Relaxed crystal structures

La2Te5 (Cmcm), relaxed in r2SCAN+rVV10:
{"group": "Cmcm", "cell": {"a": 4.455, "b": 45.091, "c": 4.476}, "sites": [["La", "4c", 0, 0.0979, 0.25], ["La", "4c", 0, 0.3081, 0.25], ["Te", "4c", 0, 0.1734, 0.25], ["Te", "4c", 0, 0.3809, 0.25], ["Te", "4c", 0, 0.5413, 0.25], ["Te", "4c", 0, 0.7501, 0.25], ["Te", "4c", 0, 0.9588, 0.25]]}

In2Te5 (Cmcm), no spin, relaxed in r2SCAN+rVV10:
{"group": "Cmcm", "cell": {"a": 4.144, "b": 50.691, "c": 4.287}, "sites": [["In", "4c", 0, 0.1184, 0.25], ["In", "4c", 0, 0.3299, 0.25], ["Te", "4c", 0, 0.1781, 0.25], ["Te", "4c", 0, 0.3895, 0.25], ["Te", "4c", 0, 0.5446, 0.25], ["Te", "4c", 0, 0.7555, 0.25], ["Te", "4c", 0, 0.968, 0.25]]}

Ca2Cu (Pnma), relaxed in r2SCAN+rVV10:
{"group": "Pnma", "cell": {"a": 6.053, "b": 4.128, "c": 14.454}, "sites": [["Ca", "4c", 0.1326, 0.25, 0.1646], ["Ca", "4c", 0.3649, 0.25, 0.909], ["Cu", "4c", 0.3952, 0.25, 0.5152]]}

Ca2Cu (Pnma), relaxed in optB88-vdW:
{"group": "Pnma", "cell": {"a": 5.958, "b": 4.144, "c": 14.273}, "sites": [["Ca", "4c", 0.1303, 0.25, 0.166], ["Ca", "4c", 0.3687, 0.25, 0.9072], ["Cu", "4c", 0.384, 0.25, 0.5169]]}

Zr3Te2 (I4/mmm), relaxed in r2SCAN+rVV10:
{"group": "I4/mmm", "cell": {"a": 3.754, "c": 18.174}, "sites": [["Zr", "2a", 0, 0, 0], ["Zr", "4e", 0, 0, 0.4018], ["Te", "4e", 0, 0, 0.1668]]}

TaTe2 (C2/m), no spin, relaxed in r2SCAN+rVV10:
{"group": "C2/m", "cell": {"a": 19.349, "b": 3.663, "c": 9.473, "beta": 134.31}, "sites": [["Ta", "2a", 0, 0, 0], ["Ta", "4i", 0.6388, 0, 0.9877], ["Te", "4i", 0.6475, 0, 0.281], ["Te", "4i", 0.295, 0, 0.2096], ["Te", "4i", 0.9942, 0, 0.2949]]}

LaTe3 (Cmcm), no spin, relaxed in r2SCAN+rVV10:
{"group": "Cmcm", "cell": {"a": 4.428, "b": 26.57, "c": 4.395}, "sites": [["La", "4c", 0, 0.1692, 0.25], ["Te", "4c", 0, 0.0705, 0.75], ["Te", "4c", 0, 0.2957, 0.25], ["Te", "4c", 0, 0.4293, 0.75]]}
